Relaxed surfaces of PtNi2 (Amm2)

Miller indices refer to the conventional cell with roughly a = 7.5 Å, b = 3.7 Å, c = 31.7 Å. A slab's termination, or an adsorbate's site, needn't be the most stable one. Unless it was free, the lattice is the bulk crystal's, which may come from another functional.

A (001) slab (24 Ni and 12 Pt atoms, net moment 22.9 μB), relaxed in r2SCAN with the first 20 atoms held:
36
Lattice="3.7419 0 0 0 7.4779 0 0 0 27.9602" pbc="T T F"
Pt 1.871 0 5.876
Pt 0 1.877 5.894
Pt 1.871 3.739 5.889
Pt 0 5.601 5.894
Ni 0 0 7.632
Ni 1.871 1.928 7.675
Ni 0 3.739 7.709
Ni 1.871 5.55 7.675
Pt 1.871 0 9.349
Ni 0 1.891 9.342
Ni 1.871 3.739 9.343
Ni 0 5.587 9.342
Ni 1.871 1.927 11.007
Ni 0 3.739 10.968
Ni 1.871 5.551 11.007
Ni 0 0 11.056
Ni 1.871 0 12.584
Ni 0 1.893 12.581
Ni 1.871 3.739 12.591
Ni 0 5.585 12.581
Ni 0 0 14.143
Ni 1.871 1.869 14.162
Ni 0 3.739 14.184
Ni 1.871 5.609 14.162
Ni 1.871 0 15.746
Ni 1.871 3.739 15.748
Ni 0 1.811 15.757
Ni 0 5.667 15.757
Pt 1.871 1.797 17.51
Pt 0 3.739 17.494
Pt 1.871 5.681 17.51
Ni 0 0 17.584
Pt 1.871 0 19.542
Pt 0 1.849 19.547
Pt 0 5.629 19.547
Pt 1.871 3.739 19.576

A (001) slab with H2O added as an adsorbate (2 H, 48 Ni, 1 O and 24 Pt atoms, net moment 46.3 μB), relaxed in r2SCAN with the first 40 atoms held:
75
Lattice="-7.4838 0 0 -3.7419 -7.4779 0 0 0 27.9602" pbc="T T F"
Pt -7.484 -5.601 5.894
Pt -3.742 -5.601 5.894
Pt -5.613 -3.739 5.889
Pt -1.871 -3.739 5.889
Pt -7.484 -1.877 5.894
Pt -3.742 -1.877 5.894
Pt -5.613 0 5.876
Pt -1.871 0 5.876
Ni -3.742 0 7.632
Ni 0 0 7.632
Ni -9.355 -5.55 7.675
Ni -5.613 -5.55 7.675
Ni -7.484 -3.739 7.709
Ni -3.742 -3.739 7.709
Ni -5.613 -1.928 7.675
Ni -1.871 -1.928 7.675
Ni -7.484 -5.587 9.342
Ni -3.742 -5.587 9.342
Ni -5.613 -3.739 9.343
Ni -1.871 -3.739 9.343
Ni -7.484 -1.891 9.342
Ni -3.742 -1.891 9.342
Pt -5.613 0 9.349
Pt -1.871 0 9.349
Ni -9.355 -5.551 11.007
Ni -5.613 -5.551 11.007
Ni -7.484 -3.739 10.968
Ni -3.742 -3.739 10.968
Ni -5.613 -1.927 11.007
Ni -1.871 -1.927 11.007
Ni -3.742 0 11.056
Ni 0 0 11.056
Ni -7.484 -5.585 12.581
Ni -3.742 -5.585 12.581
Ni -5.613 -3.739 12.591
Ni -1.871 -3.739 12.591
Ni -7.484 -1.893 12.581
Ni -3.742 -1.893 12.581
Ni -5.613 0 12.584
Ni -1.871 0 12.584
Ni -7.489 -7.477 14.143
Ni -0.005 -0.001 14.143
Ni -9.35 -5.614 14.164
Ni -5.614 -5.599 14.158
Ni -7.484 -3.739 14.187
Ni -3.734 -3.739 14.178
Ni -5.614 -1.879 14.158
Ni -1.866 -1.864 14.164
Ni -5.613 -7.474 15.74
Ni -9.353 -3.739 15.742
Ni -5.613 -0.004 15.74
Ni -7.485 -5.659 15.756
Ni -3.751 -5.656 15.754
Ni -5.603 -3.739 15.759
Ni -7.485 -1.819 15.756
Ni -3.751 -1.821 15.754
Pt -9.356 -5.671 17.519
Pt -5.615 -5.683 17.495
Pt -7.499 -3.739 17.526
Pt -3.737 -3.739 17.507
Pt -5.615 -1.795 17.495
Pt -1.872 -1.807 17.519
Ni -7.482 -7.476 17.555
Ni -7.482 -0.001 17.555
Pt -7.454 -5.651 19.532
Pt -3.753 -5.646 19.523
Pt -7.454 -1.827 19.532
Pt -3.753 -1.832 19.523
Pt -9.345 -7.462 19.554
Pt -5.602 -3.739 19.596
Pt -1.862 -0.016 19.554
Pt -9.318 -3.739 19.651
H -2.814 -4.505 22.017
O -2.224 -3.739 21.966
H -2.814 -2.973 22.017

A (001) slab with H2O added as an adsorbate (2 H, 48 Ni, 1 O and 24 Pt atoms, net moment 46.8 μB), relaxed in r2SCAN with the first 32 atoms held:
75
Lattice="-7.4838 0 0 -3.7419 -7.4779 0 0 0 27.9602" pbc="T T F"
Pt -7.484 -5.631 5.922
Pt -3.742 -5.631 5.922
Pt -5.613 -3.739 5.891
Pt -1.871 -3.739 5.891
Pt -7.484 -1.847 5.922
Pt -3.742 -1.847 5.922
Pt -5.613 0 5.927
Pt -1.871 0 5.927
Ni -3.742 0 7.903
Ni 0 0 7.903
Pt -9.355 -5.683 7.96
Pt -5.613 -5.683 7.96
Pt -7.484 -3.739 7.965
Pt -3.742 -3.739 7.965
Pt -5.613 -1.795 7.96
Pt -1.871 -1.795 7.96
Ni -7.484 -5.646 9.712
Ni -3.742 -5.646 9.712
Ni -5.613 -3.739 9.715
Ni -1.871 -3.739 9.715
Ni -7.484 -1.832 9.712
Ni -3.742 -1.832 9.712
Ni -5.613 0 9.729
Ni -1.871 0 9.729
Ni -9.355 -5.611 11.294
Ni -5.613 -5.611 11.294
Ni -7.484 -3.739 11.274
Ni -3.742 -3.739 11.274
Ni -5.613 -1.867 11.294
Ni -1.871 -1.867 11.294
Ni -3.742 0 11.304
Ni 0 0 11.304
Ni -9.355 -7.477 12.87
Ni -5.613 -7.472 12.872
Ni -7.481 -5.594 12.873
Ni -3.744 -5.594 12.873
Ni -5.613 -3.733 12.867
Ni -1.871 -3.731 12.868
Ni -7.48 -1.896 12.876
Ni -3.745 -1.896 12.876
Ni -7.486 -7.474 14.404
Ni -3.74 -7.474 14.404
Ni -9.355 -5.563 14.443
Ni -1.871 -1.926 14.444
Ni -5.613 -5.558 14.456
Ni -7.48 -3.731 14.489
Ni -3.745 -3.731 14.489
Ni -5.613 -1.931 14.459
Pt -9.355 -7.464 16.12
Ni -7.483 -5.587 16.112
Ni -3.743 -5.587 16.112
Ni -9.355 -3.744 16.09
Ni -5.613 -3.743 16.124
Ni -7.485 -1.89 16.119
Ni -3.741 -1.89 16.119
Pt -1.871 -0.019 16.119
Ni -9.355 -5.508 17.804
Ni -5.613 -5.543 17.779
Ni -7.513 -3.747 17.763
Ni -3.713 -3.747 17.763
Ni -1.871 -1.969 17.802
Ni -5.613 -1.927 17.774
Ni -7.485 -0.011 17.826
Ni -3.741 -0.011 17.826
Pt -9.355 -7.455 19.584
Pt -7.467 -5.604 19.559
Pt -3.758 -5.604 19.559
Pt -5.613 -3.731 19.574
Pt -1.871 -3.719 19.642
Pt -7.466 -1.854 19.567
Pt -3.759 -1.854 19.567
Pt -1.871 -0.006 19.583
H -8.591 -4.677 22.136
H -2.634 -4.677 22.136
O -9.355 -4.085 22.106

A (001) slab with H2O added as an adsorbate (2 H, 48 Ni, 1 O and 24 Pt atoms, net moment 46.7 μB), relaxed in r2SCAN with the first 32 atoms held:
75
Lattice="-7.4838 0 0 -3.7419 -7.4779 0 0 0 27.9602" pbc="T T F"
Pt -7.484 -5.631 5.922
Pt -3.742 -5.631 5.922
Pt -5.613 -3.739 5.891
Pt -1.871 -3.739 5.891
Pt -7.484 -1.847 5.922
Pt -3.742 -1.847 5.922
Pt -5.613 0 5.927
Pt -1.871 0 5.927
Ni -3.742 0 7.903
Ni 0 0 7.903
Pt -9.355 -5.683 7.96
Pt -5.613 -5.683 7.96
Pt -7.484 -3.739 7.965
Pt -3.742 -3.739 7.965
Pt -5.613 -1.795 7.96
Pt -1.871 -1.795 7.96
Ni -7.484 -5.646 9.712
Ni -3.742 -5.646 9.712
Ni -5.613 -3.739 9.715
Ni -1.871 -3.739 9.715
Ni -7.484 -1.832 9.712
Ni -3.742 -1.832 9.712
Ni -5.613 0 9.729
Ni -1.871 0 9.729
Ni -9.355 -5.611 11.294
Ni -5.613 -5.611 11.294
Ni -7.484 -3.739 11.274
Ni -3.742 -3.739 11.274
Ni -5.613 -1.867 11.294
Ni -1.871 -1.867 11.294
Ni -3.742 0 11.304
Ni 0 0 11.304
Ni -9.357 -7.473 12.871
Ni -5.611 -7.473 12.872
Ni -7.485 -5.583 12.877
Ni -3.742 -5.587 12.876
Ni -9.352 -3.747 12.867
Ni -5.615 -3.747 12.868
Ni -7.483 -1.888 12.872
Ni -3.742 -1.888 12.873
Ni -5.614 -1.919 14.448
Ni -1.87 -1.92 14.447
Ni -7.482 -0.012 14.407
Ni -3.744 -0.004 14.4
Ni -9.356 -5.548 14.456
Ni -5.613 -5.549 14.453
Ni -7.485 -3.742 14.495
Ni -3.741 -3.745 14.488
Pt -5.614 -7.474 16.112
Ni -7.483 -5.597 16.129
Ni -3.743 -5.582 16.125
Ni -5.614 -3.739 16.11
Ni -1.871 -3.732 16.113
Ni -7.489 -1.891 16.12
Ni -3.746 -1.891 16.096
Pt -5.61 0 16.119
Ni -7.487 -3.718 17.749
Ni -5.612 -5.552 17.777
Ni -9.358 -5.544 17.773
Ni -3.744 -3.693 17.77
Ni -5.595 -1.942 17.801
Ni -1.915 -1.931 17.809
Ni -3.738 -0.039 17.84
Ni -0.003 -0.006 17.821
Pt -9.366 -7.466 19.571
Pt -5.593 -7.471 19.584
Pt -7.479 -5.624 19.56
Pt -3.737 -5.597 19.555
Pt -9.33 -3.76 19.577
Pt -5.624 -3.758 19.57
Pt -7.475 -1.878 19.575
Pt -3.729 -1.887 19.636
H -5.014 -1.768 22.136
O -4.057 -1.642 22.12
H -3.94 -0.684 22.164

A (001) slab with NH3 added as an adsorbate (3 H, 1 N, 48 Ni and 24 Pt atoms, net moment 46 μB), relaxed in r2SCAN with the first 40 atoms held:
76
Lattice="-7.4838 0 0 -3.7419 -7.4779 0 0 0 27.9602" pbc="T T F"
Pt -7.484 -5.601 5.894
Pt -3.742 -5.601 5.894
Pt -5.613 -3.739 5.889
Pt -1.871 -3.739 5.889
Pt -7.484 -1.877 5.894
Pt -3.742 -1.877 5.894
Pt -5.613 0 5.876
Pt -1.871 0 5.876
Ni -3.742 0 7.632
Ni 0 0 7.632
Ni -9.355 -5.55 7.675
Ni -5.613 -5.55 7.675
Ni -7.484 -3.739 7.709
Ni -3.742 -3.739 7.709
Ni -5.613 -1.928 7.675
Ni -1.871 -1.928 7.675
Ni -7.484 -5.587 9.342
Ni -3.742 -5.587 9.342
Ni -5.613 -3.739 9.343
Ni -1.871 -3.739 9.343
Ni -7.484 -1.891 9.342
Ni -3.742 -1.891 9.342
Pt -5.613 0 9.349
Pt -1.871 0 9.349
Ni -9.355 -5.551 11.007
Ni -5.613 -5.551 11.007
Ni -7.484 -3.739 10.968
Ni -3.742 -3.739 10.968
Ni -5.613 -1.927 11.007
Ni -1.871 -1.927 11.007
Ni -3.742 0 11.056
Ni 0 0 11.056
Ni -7.484 -5.585 12.581
Ni -3.742 -5.585 12.581
Ni -5.613 -3.739 12.591
Ni -1.871 -3.739 12.591
Ni -7.484 -1.893 12.581
Ni -3.742 -1.893 12.581
Ni -5.613 0 12.584
Ni -1.871 0 12.584
Ni -3.744 0 14.143
Ni -0.001 0 14.143
Ni -9.354 -5.616 14.163
Ni -5.616 -5.597 14.159
Ni -7.483 -3.739 14.186
Ni -3.733 -3.739 14.181
Ni -5.616 -1.88 14.159
Ni -1.87 -1.862 14.163
Ni -5.613 -7.471 15.738
Ni -9.353 -3.739 15.742
Ni -5.606 -3.737 15.749
Ni -5.612 -0.007 15.739
Ni -7.485 -5.659 15.757
Ni -3.745 -5.657 15.754
Ni -7.485 -1.818 15.757
Ni -3.746 -1.82 15.754
Pt -9.355 -5.669 17.522
Pt -5.613 -5.678 17.491
Pt -7.503 -3.738 17.525
Pt -3.732 -3.738 17.508
Pt -5.614 -1.799 17.493
Pt -1.871 -1.809 17.523
Ni -7.482 0 17.555
Ni -3.74 0 17.555
Pt -7.452 -5.651 19.522
Pt -3.759 -5.646 19.512
Pt -7.452 -1.824 19.525
Pt -3.759 -1.83 19.514
Pt -9.348 -7.458 19.56
Pt -5.606 -3.738 19.607
Pt -1.864 -0.017 19.559
Pt -9.327 -3.738 19.714
N -2.036 -3.743 21.805
H -3.022 -3.78 22.042
H -9.043 -4.55 22.192
H -1.627 -2.889 22.168
